Relaxed structures from a DFT study of the coincidence interface of Cu(111) with O-terminated α-quartz SiO2(0001)

They can include metastable forms and reference structures, such as a clean host or a free molecule. Learned potentials proposed many of the starting structures, and made any amorphous part.

A slab (Cu48O36Si15), relaxed in r2SCAN with the first 9 atoms held:
99
Lattice="7.585 4.3792 0 -7.585 4.3792 0 0 0 30.024" pbc="T T F"
Si -4.99 3.503 22.859
Si 0.067 3.503 22.859
Si 5.123 3.503 22.859
O -4.451 4.925 23.498
O 0.606 4.925 23.498
O 5.662 4.925 23.498
O 0 2.356 24.025
O -2.528 6.735 24.025
O 2.528 6.735 24.025
Cu -2.803 1.674 7.076
Cu -0.27 1.677 7.067
Cu 2.253 1.674 7.076
Cu -6.592 3.862 7.088
Cu -4.067 3.86 7.078
Cu -1.536 3.862 7.088
Cu 0.99 3.86 7.078
Cu 3.521 3.862 7.088
Cu 6.047 3.86 7.078
Cu -2.798 6.056 7.067
Cu -0.275 6.053 7.076
Cu 2.259 6.056 7.067
Cu -1.534 0.948 9.095
Cu 0.989 0.951 9.113
Cu -5.327 3.126 9.115
Cu -2.809 3.126 9.137
Cu -0.27 3.126 9.115
Cu 2.248 3.126 9.137
Cu 4.787 3.126 9.115
Cu -4.062 5.327 9.095
Cu -1.539 5.33 9.113
Cu 0.995 5.327 9.095
Cu 3.518 5.33 9.113
Cu -0.281 7.505 9.137
Cu -0.28 0.232 11.136
Cu -5.306 4.603 11.133
Cu -2.808 4.611 11.136
Cu -0.249 4.603 11.133
Cu 2.248 4.611 11.136
Cu 4.808 4.603 11.133
Cu -1.526 2.391 11.18
Cu 3.53 2.391 11.18
Cu 1.002 6.77 11.18
Cu -4.101 2.388 11.251
Cu 0.956 2.388 11.251
Cu -1.572 6.768 11.251
Cu -6.505 3.932 13.069
Cu -1.448 3.932 13.069
Cu 3.609 3.932 13.069
Cu -2.838 1.696 13.195
Cu 2.218 1.696 13.195
Cu -4.049 3.913 13.203
Cu 1.008 3.913 13.203
Cu 6.065 3.913 13.203
Cu -0.31 6.075 13.195
Cu -0.306 1.821 13.611
Cu -2.835 6.2 13.611
Cu 2.222 6.2 13.611
O -2.637 4.408 14.541
O 2.42 4.408 14.541
O 7.476 4.408 14.541
O -1.934 1.951 14.867
O 3.122 1.951 14.867
O 0.594 6.33 14.867
Si -2.427 3.255 15.711
Si 2.63 3.255 15.711
Si 0.101 7.634 15.711
O -3.863 2.984 16.385
O 1.193 2.984 16.385
O -1.335 7.364 16.385
O -6.365 3.748 16.748
O -1.308 3.748 16.748
O 3.748 3.748 16.748
Si -4.951 3.471 17.501
Si 0.105 3.471 17.501
Si 5.162 3.471 17.501
O -4.451 4.851 18.147
O 0.606 4.851 18.147
O 5.662 4.851 18.147
O -0.07 2.292 18.57
O -2.598 6.671 18.57
O 2.459 6.671 18.57
Si -1.013 1.189 19.296
Si -3.541 5.568 19.296
Si 1.515 5.568 19.296
O -0.059 0.086 19.968
O -2.587 4.465 19.968
O 2.47 4.465 19.968
O -2.005 1.913 20.327
O 3.051 1.913 20.327
O 0.523 6.293 20.327
Si -2.487 3.272 21.077
Si 2.57 3.272 21.077
Si 0.042 7.651 21.077
O -3.963 3.029 21.667
O 1.094 3.029 21.667
O -1.435 7.409 21.667
O -1.392 3.692 22.17
O 3.665 3.692 22.17
O 1.136 8.072 22.17

A slab (Cu49O36Si15), relaxed in r2SCAN with the first 9 atoms held:
100
Lattice="7.585 4.3792 0 -7.585 4.3792 0 0 0 30.024" pbc="T T F"
Si -5.123 5.255 22.859
Si -0.067 5.255 22.859
Si 4.99 5.255 22.859
O -5.662 3.833 23.498
O -0.606 3.833 23.498
O 4.451 3.833 23.498
O -2.528 2.023 24.025
O 2.528 2.023 24.025
O 0 6.403 24.025
Cu -1.801 1.63 6.919
Cu 0.73 1.631 6.932
Cu -5.594 3.824 6.926
Cu -3.069 3.822 6.924
Cu -0.535 3.825 6.909
Cu 1.989 3.824 6.918
Cu 4.521 3.823 6.915
Cu -4.333 6.008 6.923
Cu -1.805 6.01 6.932
Cu 0.725 6.013 6.921
Cu 3.257 6.014 6.929
Cu -0.539 8.2 6.928
Cu -1.798 3.093 8.941
Cu 3.254 3.095 8.943
Cu -0.54 0.903 8.979
Cu -4.331 3.097 8.97
Cu 0.727 3.098 8.956
Cu -5.593 5.276 8.969
Cu -3.08 5.274 8.98
Cu -0.537 5.277 8.951
Cu 1.988 5.281 8.97
Cu 4.526 5.279 8.953
Cu -1.806 7.473 8.963
Cu 0.724 7.475 8.958
Cu -3.04 2.368 10.996
Cu -0.546 2.39 10.999
Cu 2.003 2.364 11.002
Cu -6.85 4.543 11.036
Cu -1.804 4.549 11.008
Cu 3.272 4.542 11.003
Cu -3.081 6.746 10.994
Cu -0.528 6.732 11.004
Cu 1.981 6.756 11.003
Cu -4.37 4.53 11.103
Cu 0.713 4.549 11.057
Cu 5.774 4.549 11.062
Cu 3.344 6.023 12.936
Cu 0.75 1.678 12.961
Cu -3.106 3.809 13.045
Cu 2.009 3.847 13.021
Cu -1.763 6.052 12.967
Cu -0.558 8.184 13.02
Cu -1.783 1.641 13.074
Cu -4.36 6.019 13.084
Cu 0.751 6.029 13.07
Cu 4.519 3.834 13.161
Cu -0.573 3.924 13.176
Cu -5.641 3.897 13.391
O 2.209 6.491 14.445
O -3.01 6.612 14.472
O -2.101 4.206 14.638
O -0.558 1.944 14.683
O 0.271 8.223 14.754
O 2.529 3.969 14.976
Cu 0.936 3.044 15.066
Si -2.645 5.436 15.572
Si -0.175 0.687 15.695
Si 2.4 5.44 15.685
O -3.964 5.032 16.419
O 1.094 1.333 16.506
O 3.746 5.809 16.469
O 6.175 4.772 16.645
O 1.084 5.329 16.6
O -1.474 5.927 16.554
Si -5.208 5.25 17.442
Si 4.886 5.266 17.499
Si -0.255 5.451 17.51
O -5.615 3.855 18.122
O -0.573 3.994 18.114
O 4.373 3.944 18.22
O 2.627 2.047 18.49
O -2.334 2.095 18.475
O -0.013 6.563 18.623
Si 3.495 3.149 19.321
Si -1.462 3.219 19.253
Si 1.037 7.588 19.31
O -2.464 4.278 19.93
O 2.507 4.211 20.009
O -7.447 4.361 19.963
O -0.475 2.513 20.296
O -3.086 6.8 20.328
O 2.016 6.8 20.298
Si -0.019 1.161 21.08
Si -2.574 5.449 21.073
Si 2.479 5.448 21.08
O 3.965 5.688 21.64
O 1.451 1.403 21.678
O -1.097 5.705 21.654
O -1.137 0.727 22.142
O -3.671 5.02 22.159
O 1.396 5.074 22.193

A slab (Cu50O36Si15), relaxed in r2SCAN with the first 9 atoms held:
101
Lattice="7.585 4.3792 0 -7.585 4.3792 0 0 0 30.024" pbc="T T F"
Si -5.123 5.255 22.859
Si -0.067 5.255 22.859
Si 4.99 5.255 22.859
O -5.662 3.833 23.498
O -0.606 3.833 23.498
O 4.451 3.833 23.498
O -2.528 2.023 24.025
O 2.528 2.023 24.025
O 0 6.403 24.025
Cu -2.944 2.506 6.709
Cu -0.411 2.505 6.727
Cu 2.119 2.508 6.738
Cu -6.736 4.701 6.72
Cu -4.206 4.697 6.723
Cu -1.672 4.689 6.722
Cu 0.855 4.696 6.736
Cu 3.373 4.694 6.717
Cu 5.903 4.694 6.708
Cu -2.942 6.877 6.727
Cu -0.414 6.884 6.716
Cu 2.108 6.891 6.723
Cu -1.684 1.773 8.743
Cu 4.635 3.958 8.738
Cu 3.371 6.161 8.737
Cu 0.858 1.783 8.767
Cu -5.476 3.985 8.757
Cu -2.937 3.964 8.762
Cu -0.402 3.961 8.765
Cu 2.118 3.964 8.793
Cu -4.203 6.149 8.776
Cu -1.666 6.14 8.755
Cu 0.845 6.162 8.765
Cu -0.418 8.349 8.753
Cu -0.401 1.067 10.805
Cu -4.224 3.244 10.784
Cu -1.659 3.233 10.813
Cu -2.922 5.431 10.828
Cu 2.106 5.439 10.822
Cu 4.625 5.416 10.774
Cu -1.691 7.603 10.773
Cu 0.857 7.638 10.814
Cu 0.858 3.233 10.872
Cu 3.382 3.217 10.852
Cu -0.401 5.394 10.852
Cu -5.485 5.457 10.878
Cu 5.903 4.709 12.741
Cu -2.95 2.483 12.754
Cu -4.215 4.72 12.794
Cu 3.443 4.726 12.823
Cu -0.426 6.875 12.767
Cu -0.432 2.518 12.912
Cu -6.723 4.714 12.894
Cu -1.663 4.693 12.884
Cu 0.841 4.718 12.91
Cu -2.925 6.908 12.921
Cu 2.098 6.908 12.872
Cu 2.133 2.519 12.994
O 2.264 4.171 14.324
O -2.561 4.409 14.639
O -7.323 4.428 14.73
O -0.446 2.603 14.786
Cu -4.029 3.325 14.842
O 2.027 6.697 14.858
O -2.932 6.991 14.943
Cu -1.304 7.858 14.852
Si 2.326 5.25 15.567
Si -0.048 1.358 15.697
Si -2.648 5.605 15.753
O 3.788 5.474 16.252
O -1.224 5.829 16.472
O -1.259 0.745 16.631
O 1.271 1.632 16.57
O 1.233 4.893 16.674
O -3.846 5.126 16.715
Si 4.91 5.268 17.431
Si -0.102 5.244 17.515
Si -5.213 5.391 17.577
O -0.651 3.879 18.138
O -5.68 3.961 18.135
O 4.552 3.893 18.178
O -2.585 2.149 18.425
O 0.172 6.409 18.572
O 2.659 2.105 18.693
Si -1.6 3.165 19.258
Si 1.042 7.573 19.296
Si 3.615 3.233 19.353
O -2.509 4.301 19.939
O 2.648 4.361 19.953
O 0.046 8.636 19.964
O -0.629 2.379 20.261
O 2.057 6.899 20.332
O -2.99 6.888 20.386
Si -0.061 1.079 21.07
Si -2.567 5.479 21.08
Si 2.507 5.531 21.088
O -1.083 5.688 21.647
O 1.413 1.349 21.66
O 3.984 5.766 21.669
O 1.395 5.09 22.15
O -1.137 0.66 22.177
O -3.675 5.06 22.154

A slab (Cu50O36Si15), relaxed in r2SCAN with the first 9 atoms held:
101
Lattice="7.585 4.3792 0 -7.585 4.3792 0 0 0 30.024" pbc="T T F"
Si -5.123 5.255 22.859
Si -0.067 5.255 22.859
Si 4.99 5.255 22.859
O -5.662 3.833 23.498
O -0.606 3.833 23.498
O 4.451 3.833 23.498
O -2.528 2.023 24.025
O 2.528 2.023 24.025
O 0 6.403 24.025
Cu -0.269 2.584 6.734
Cu 2.261 2.603 6.735
Cu -6.576 4.784 6.725
Cu -4.048 4.798 6.746
Cu -1.538 4.789 6.726
Cu 0.994 4.786 6.714
Cu 3.522 4.802 6.746
Cu 6.052 4.793 6.739
Cu -2.801 6.995 6.734
Cu -0.265 6.979 6.709
Cu 2.272 6.982 6.742
Cu -2.792 2.606 6.77
Cu -0.277 4.039 8.729
Cu 1 6.241 8.743
Cu -1.54 6.261 8.736
Cu -1.536 1.86 8.803
Cu 1.009 1.851 8.766
Cu -5.296 4.061 8.765
Cu -2.794 4.065 8.822
Cu 2.255 4.067 8.782
Cu 4.777 4.089 8.774
Cu -4.06 6.267 8.782
Cu 3.533 6.259 8.818
Cu -0.259 8.438 8.756
Cu -0.289 5.475 10.731
Cu -0.261 1.137 10.838
Cu 0.981 3.31 10.783
Cu -5.301 5.496 10.85
Cu -2.798 5.549 10.846
Cu -1.562 7.743 10.774
Cu 1.041 7.717 10.77
Cu -4.059 3.321 10.929
Cu -1.54 3.313 10.863
Cu 3.542 3.356 10.852
Cu 2.271 5.538 10.852
Cu 4.786 5.541 10.962
Cu -0.257 6.936 12.594
Cu 2.257 2.589 12.774
Cu -1.482 4.821 12.84
Cu 0.968 4.791 12.763
Cu -0.263 2.631 12.894
Cu -6.55 4.792 12.859
Cu -4.085 4.829 12.932
Cu 6.069 4.805 12.906
Cu -2.781 7.026 12.925
Cu -2.799 2.616 13.031
Cu 3.527 4.808 12.958
Cu 2.216 6.984 13.011
O -2.728 4.265 14.347
O -0.18 0.139 14.425
Cu 1.289 3.463 14.848
O 2.88 4.406 14.787
O -2.239 6.784 14.796
O -0.383 2.681 14.91
Cu -0.25 6.825 14.933
O 1.694 6.801 14.969
Si -0.164 1.237 15.641
Si -2.522 5.361 15.566
Si 2.471 5.638 15.804
O 1.294 1.359 16.335
O -1.118 5.271 16.403
O 3.812 6.12 16.534
O -3.764 5.22 16.565
O -1.305 0.821 16.676
O 1.419 4.915 16.829
Si -5.136 5.349 17.427
Si 4.925 5.452 17.531
Si -0.002 5.171 17.598
O -5.572 3.968 18.123
O 4.422 4.035 18.094
O -0.366 3.871 18.432
O 0.102 6.56 18.398
O 2.619 2.164 18.477
O -2.38 2.152 18.664
Si 3.552 3.256 19.244
Si 1.044 7.622 19.232
Si -1.462 3.221 19.452
O -7.515 4.341 19.896
O 2.58 4.321 19.946
O -2.451 4.372 19.96
O 1.982 6.844 20.27
O -3.031 6.901 20.26
O -0.588 2.475 20.55
Si -0.055 1.056 21.12
Si 2.486 5.509 21.067
Si -2.564 5.565 21.074
O 1.432 1.303 21.659
O 3.967 5.746 21.654
O -1.085 5.775 21.666
O -3.665 5.131 22.148
O 1.389 5.085 22.15
O 6.439 4.942 22.181

A slab (Cu51O36Si15), relaxed in r2SCAN with the first 9 atoms held:
102
Lattice="7.585 4.3792 0 -7.585 4.3792 0 0 0 30.024" pbc="T T F"
Si -5.123 5.255 22.859
Si -0.067 5.255 22.859
Si 4.99 5.255 22.859
O -5.662 3.833 23.498
O -0.606 3.833 23.498
O 4.451 3.833 23.498
O -2.528 2.023 24.025
O 2.528 2.023 24.025
O 0 6.403 24.025
Cu -3.292 2.133 6.467
Cu -0.768 2.13 6.462
Cu 1.765 2.133 6.467
Cu -7.088 4.32 6.457
Cu -4.556 4.322 6.468
Cu -2.031 4.32 6.457
Cu 0.501 4.322 6.468
Cu 3.025 4.32 6.457
Cu 5.558 4.322 6.468
Cu -3.296 6.51 6.462
Cu -0.763 6.513 6.467
Cu 1.76 6.51 6.462
Cu -2.029 1.403 8.514
Cu 0.497 1.4 8.486
Cu -5.826 3.591 8.486
Cu -3.288 3.594 8.517
Cu -0.769 3.591 8.486
Cu 1.768 3.594 8.517
Cu 4.287 3.591 8.486
Cu -4.557 5.782 8.514
Cu -2.031 5.779 8.486
Cu 0.499 5.782 8.514
Cu 3.025 5.779 8.486
Cu -0.76 7.974 8.517
Cu -4.573 2.854 10.523
Cu 0.483 2.854 10.523
Cu -5.848 5.036 10.543
Cu -0.791 5.036 10.543
Cu 4.265 5.036 10.543
Cu -2.045 7.234 10.523
Cu -0.75 0.688 10.59
Cu -2.01 2.867 10.594
Cu 3.047 2.867 10.594
Cu -3.278 5.067 10.59
Cu 1.778 5.067 10.59
Cu 0.519 7.247 10.594
Cu -3.316 2.098 12.5
Cu 1.741 2.098 12.5
Cu -4.595 4.326 12.501
Cu 0.462 4.326 12.501
Cu 5.518 4.326 12.501
Cu -0.787 6.477 12.5
Cu -0.781 2.132 12.71
Cu -7.113 4.302 12.698
Cu -2.056 4.302 12.698
Cu 3.001 4.302 12.698
Cu -3.31 6.511 12.71
Cu 1.747 6.511 12.71
Cu -3.962 3.217 14.596
Cu 1.094 3.217 14.596
Cu -1.434 7.596 14.596
O -0.471 2.293 14.696
O -2.401 4.138 14.66
O 2.656 4.138 14.66
O -2.999 6.673 14.696
O 2.057 6.673 14.696
O 0.128 8.517 14.66
Si -0.117 1.025 15.651
Si -2.645 5.404 15.651
Si 2.411 5.404 15.651
O 1.242 1.418 16.435
O -1.286 5.797 16.435
O 3.77 5.797 16.435
O -3.852 5.013 16.643
O 1.205 5.013 16.643
O 6.261 5.013 16.643
Si -5.206 5.3 17.502
Si -0.149 5.3 17.502
Si 4.908 5.3 17.502
O -5.667 3.906 18.137
O -0.611 3.906 18.137
O 4.446 3.906 18.137
O -2.449 2.095 18.553
O 2.608 2.095 18.553
O 0.08 6.474 18.553
Si -1.513 3.194 19.303
Si 3.544 3.194 19.303
Si 1.015 7.573 19.303
O -2.471 4.304 19.951
O 2.586 4.304 19.951
O 0.057 8.683 19.951
O -0.518 2.467 20.319
O -3.047 6.846 20.319
O 2.01 6.846 20.319
Si -0.038 1.109 21.082
Si -2.567 5.488 21.082
Si 2.49 5.488 21.082
O 1.442 1.348 21.653
O -1.087 5.727 21.653
O 3.97 5.727 21.653
O -1.139 0.684 22.159
O -3.667 5.063 22.159
O 1.39 5.063 22.159

A slab (Cu51O36Si15), relaxed in r2SCAN with the first 9 atoms held:
102
Lattice="7.585 4.3792 0 -7.585 4.3792 0 0 0 30.024" pbc="T T F"
Si -5.123 5.255 22.859
Si -0.067 5.255 22.859
Si 4.99 5.255 22.859
O -5.662 3.833 23.498
O -0.606 3.833 23.498
O 4.451 3.833 23.498
O -2.528 2.023 24.025
O 2.528 2.023 24.025
O 0 6.403 24.025
Cu -5.882 5.06 6.447
Cu -0.825 5.06 6.447
Cu 4.232 5.06 6.447
Cu -0.824 0.683 6.456
Cu -4.618 2.871 6.457
Cu -2.087 2.872 6.454
Cu 0.439 2.871 6.457
Cu 2.969 2.872 6.454
Cu -3.352 5.062 6.456
Cu 1.705 5.062 6.456
Cu -2.089 7.25 6.457
Cu 0.441 7.251 6.454
Cu -3.354 2.136 8.492
Cu -0.821 2.144 8.495
Cu 1.703 2.136 8.492
Cu -7.141 4.332 8.485
Cu -4.622 4.332 8.494
Cu -2.084 4.332 8.485
Cu 0.435 4.332 8.494
Cu 2.972 4.332 8.485
Cu 5.491 4.332 8.494
Cu -3.349 6.523 8.495
Cu -0.825 6.515 8.492
Cu 1.707 6.523 8.495
Cu -2.066 1.423 10.545
Cu -3.343 3.605 10.516
Cu 1.714 3.605 10.516
Cu -4.594 5.802 10.545
Cu 0.462 5.802 10.545
Cu -0.814 7.984 10.516
Cu 0.42 1.395 10.58
Cu -5.903 3.591 10.587
Cu -0.846 3.591 10.587
Cu 4.21 3.591 10.587
Cu -2.108 5.774 10.58
Cu 2.948 5.774 10.58
Cu -3.322 2.133 12.496
Cu 1.735 2.133 12.496
Cu -4.6 4.361 12.504
Cu 0.456 4.361 12.504
Cu 5.513 4.361 12.504
Cu -0.794 6.512 12.496
Cu -0.799 2.16 12.721
Cu -7.132 4.329 12.686
Cu -2.075 4.329 12.686
Cu 2.981 4.329 12.686
Cu -3.327 6.539 12.721
Cu 1.729 6.539 12.721
Cu -3.971 3.236 14.596
Cu 1.086 3.236 14.596
O -2.408 4.156 14.65
O 2.649 4.156 14.65
Cu -1.443 7.615 14.596
O 0.12 8.535 14.65
O -0.478 2.311 14.704
O -3.007 6.69 14.704
O 2.05 6.69 14.704
Si -0.119 1.036 15.65
Si -2.647 5.416 15.65
Si 2.409 5.416 15.65
O 1.244 1.423 16.43
O -1.284 5.802 16.43
O 3.773 5.802 16.43
O -3.85 5.018 16.644
O 1.207 5.018 16.644
O 6.263 5.018 16.644
Si -5.206 5.303 17.499
Si -0.15 5.303 17.499
Si 4.907 5.303 17.499
O -5.671 3.91 18.134
O -0.614 3.91 18.134
O 4.442 3.91 18.134
O -2.451 2.097 18.552
O 2.606 2.097 18.552
O 0.077 6.477 18.552
Si -1.513 3.195 19.301
Si 3.543 3.195 19.301
Si 1.015 7.574 19.301
O -2.471 4.302 19.953
O 2.585 4.302 19.953
O 0.057 8.681 19.953
O -0.516 2.466 20.313
O -3.044 6.845 20.313
O 2.013 6.845 20.313
Si -0.038 1.109 21.081
Si -2.567 5.489 21.081
Si 2.49 5.489 21.081
O 1.442 1.348 21.653
O -1.087 5.728 21.653
O 3.97 5.728 21.653
O -1.139 0.687 22.158
O -3.667 5.066 22.158
O 1.39 5.066 22.158

A slab (Cu52O36Si15), relaxed in r2SCAN with the first 9 atoms held:
103
Lattice="7.585 4.3792 0 -7.585 4.3792 0 0 0 30.024" pbc="T T F"
Si -5.123 5.255 22.859
Si -0.067 5.255 22.859
Si 4.99 5.255 22.859
O -5.662 3.833 23.498
O -0.606 3.833 23.498
O 4.451 3.833 23.498
O -2.528 2.023 24.025
O 2.528 2.023 24.025
O 0 6.403 24.025
Cu -3.411 2.34 6.395
Cu -0.885 2.344 6.388
Cu 1.644 2.347 6.379
Cu -7.2 4.533 6.385
Cu -4.674 4.53 6.388
Cu -2.155 4.532 6.375
Cu 0.375 4.537 6.383
Cu 2.906 4.535 6.375
Cu 5.447 4.534 6.39
Cu -3.415 6.725 6.369
Cu -0.882 6.731 6.387
Cu 1.645 6.72 6.391
Cu 0.381 1.617 8.411
Cu -5.936 3.795 8.419
Cu -3.408 3.79 8.438
Cu -0.9 3.809 8.41
Cu 1.636 3.818 8.418
Cu 4.175 3.808 8.395
Cu -4.677 5.992 8.418
Cu -2.153 5.996 8.394
Cu 0.376 5.998 8.446
Cu 2.907 5.988 8.426
Cu -0.864 8.192 8.444
Cu -2.14 1.613 8.454
Cu 0.351 3.082 10.434
Cu 2.902 3.094 10.444
Cu -2.144 7.46 10.423
Cu -0.857 0.91 10.54
Cu -4.688 3.066 10.486
Cu -2.123 3.076 10.547
Cu -5.96 5.241 10.451
Cu -3.402 5.247 10.464
Cu 4.156 5.244 10.476
Cu -0.924 5.264 10.463
Cu 1.659 5.288 10.526
Cu 0.415 7.453 10.542
Cu -3.423 2.303 12.446
Cu 1.583 2.328 12.375
Cu 0.328 4.554 12.412
Cu -3.397 6.735 12.444
Cu -0.909 6.701 12.447
Cu 5.407 4.525 12.453
Cu -4.705 4.569 12.468
Cu -7.202 4.511 12.615
Cu -2.173 4.538 12.637
Cu 2.893 4.492 12.596
Cu -0.904 2.342 12.726
Cu 1.657 6.714 12.739
Cu 2.784 1.818 14.357
Cu 0.897 3.458 14.531
O -0.065 8.571 14.53
Cu -3.983 3.438 14.558
O -2.39 4.338 14.609
O 2.523 4.292 14.563
Cu -1.685 7.725 14.592
O -0.523 2.363 14.793
O 2.093 6.825 14.784
O -3.129 6.8 15.223
Si -0.058 1.033 15.607
Si 2.501 5.508 15.655
Si -2.538 5.408 15.826
O 1.49 1.242 16.173
O 3.977 5.729 16.286
O -1.095 5.713 16.45
O -1.099 0.667 16.783
O -3.662 4.831 16.849
O 1.418 5.104 16.782
Si -5.11 5.251 17.481
Si 5.03 5.319 17.479
Si 0.006 5.282 17.572
O -0.458 3.879 18.19
O -5.716 3.953 18.171
O 4.523 3.961 18.155
O 2.624 2.169 18.402
O -2.425 2.165 18.492
O 0.097 6.462 18.636
Si 3.555 3.225 19.248
Si -1.469 3.21 19.296
Si 1.016 7.589 19.353
O -2.426 4.333 19.918
O 2.582 4.32 19.908
O 0.039 8.669 20.006
O -3.09 6.83 20.282
O 2.055 6.877 20.337
O -0.548 2.45 20.352
Si -0.043 1.109 21.116
Si -2.57 5.497 21.066
Si 2.497 5.486 21.066
O 3.982 5.701 21.637
O 1.444 1.363 21.657
O -1.103 5.748 21.667
O -3.676 5.055 22.134
O 1.379 5.063 22.128
O -1.123 0.678 22.206

A slab (Cu52O36Si15), relaxed in r2SCAN with the first 9 atoms held:
103
Lattice="7.585 4.3792 0 -7.585 4.3792 0 0 0 30.024" pbc="T T F"
Si -5.123 5.255 22.859
Si -0.067 5.255 22.859
Si 4.99 5.255 22.859
O -5.662 3.833 23.498
O -0.606 3.833 23.498
O 4.451 3.833 23.498
O -2.528 2.023 24.025
O 2.528 2.023 24.025
O 0 6.403 24.025
Cu -3.123 1.938 6.34
Cu -0.595 1.933 6.345
Cu 1.943 1.934 6.349
Cu -6.912 4.124 6.322
Cu -4.378 4.127 6.34
Cu -1.853 4.121 6.337
Cu 0.679 4.114 6.349
Cu 3.199 4.117 6.34
Cu 5.731 4.124 6.341
Cu -3.113 6.312 6.345
Cu -0.585 6.313 6.336
Cu 1.936 6.309 6.336
Cu -5.65 3.393 8.349
Cu -1.872 1.212 8.389
Cu 0.669 1.203 8.361
Cu -3.112 3.401 8.39
Cu -0.593 3.389 8.383
Cu 1.946 3.388 8.412
Cu 4.465 3.394 8.376
Cu -4.369 5.591 8.39
Cu -1.839 5.58 8.368
Cu 0.677 5.566 8.386
Cu 3.195 5.574 8.368
Cu -0.587 7.775 8.375
Cu -0.608 0.5 10.417
Cu 0.667 2.644 10.43
Cu -4.392 2.654 10.384
Cu -0.608 4.834 10.449
Cu 4.43 4.828 10.438
Cu -5.651 4.851 10.382
Cu -1.862 7.037 10.408
Cu 0.689 7.021 10.413
Cu -1.838 2.686 10.492
Cu 3.214 2.675 10.506
Cu -3.08 4.873 10.456
Cu 1.96 4.856 10.493
Cu -4.372 4.123 12.345
Cu -3.137 1.887 12.375
Cu 1.929 1.856 12.447
Cu -6.959 4.101 12.389
Cu 0.639 4.12 12.401
Cu 5.71 4.13 12.395
Cu -0.591 6.299 12.404
Cu -0.615 1.911 12.584
Cu -3.124 6.326 12.554
Cu 1.916 6.333 12.554
Cu -1.874 4.108 12.681
Cu 3.15 4.105 12.705
Cu -5.609 4.556 14.331
O -0.364 2.116 14.544
Cu -3.679 2.982 14.495
Cu 1.224 3.011 14.516
O -2.748 6.632 14.48
O 2.262 6.556 14.536
Cu -1.131 7.482 14.55
O 2.71 4.027 14.752
O -2.267 4.085 14.755
O 0.294 8.402 15.226
Si 2.275 5.336 15.623
Si -2.746 5.416 15.563
Si -0.258 1.068 15.786
O -4.284 5.208 16.143
O 0.795 5.114 16.239
O 5.864 5.235 16.387
O -1.707 5.79 16.736
O 0.877 1.619 16.809
O 3.338 5.716 16.771
Si -5.304 5.447 17.448
Si -0.286 5.383 17.441
Si 4.742 5.428 17.543
O -5.531 4.038 18.163
O -0.485 4.016 18.241
O 0.186 6.605 18.347
O 2.854 2.205 18.384
O -2.47 2.313 18.43
O 4.658 4.062 18.357
Si 1.091 7.624 19.232
Si -1.481 3.267 19.297
Si 3.64 3.258 19.337
O 2.573 4.285 19.95
O 0.101 8.679 19.924
O -2.449 4.35 19.97
O 2.028 6.825 20.249
O -0.553 2.429 20.289
O -3.063 6.868 20.411
Si -0.04 1.091 21.066
Si -2.566 5.499 21.121
Si 2.487 5.488 21.062
O 1.438 1.346 21.649
O 3.966 5.722 21.646
O -1.083 5.749 21.671
O -1.144 0.667 22.142
O 1.385 5.084 22.144
O -3.661 5.038 22.186
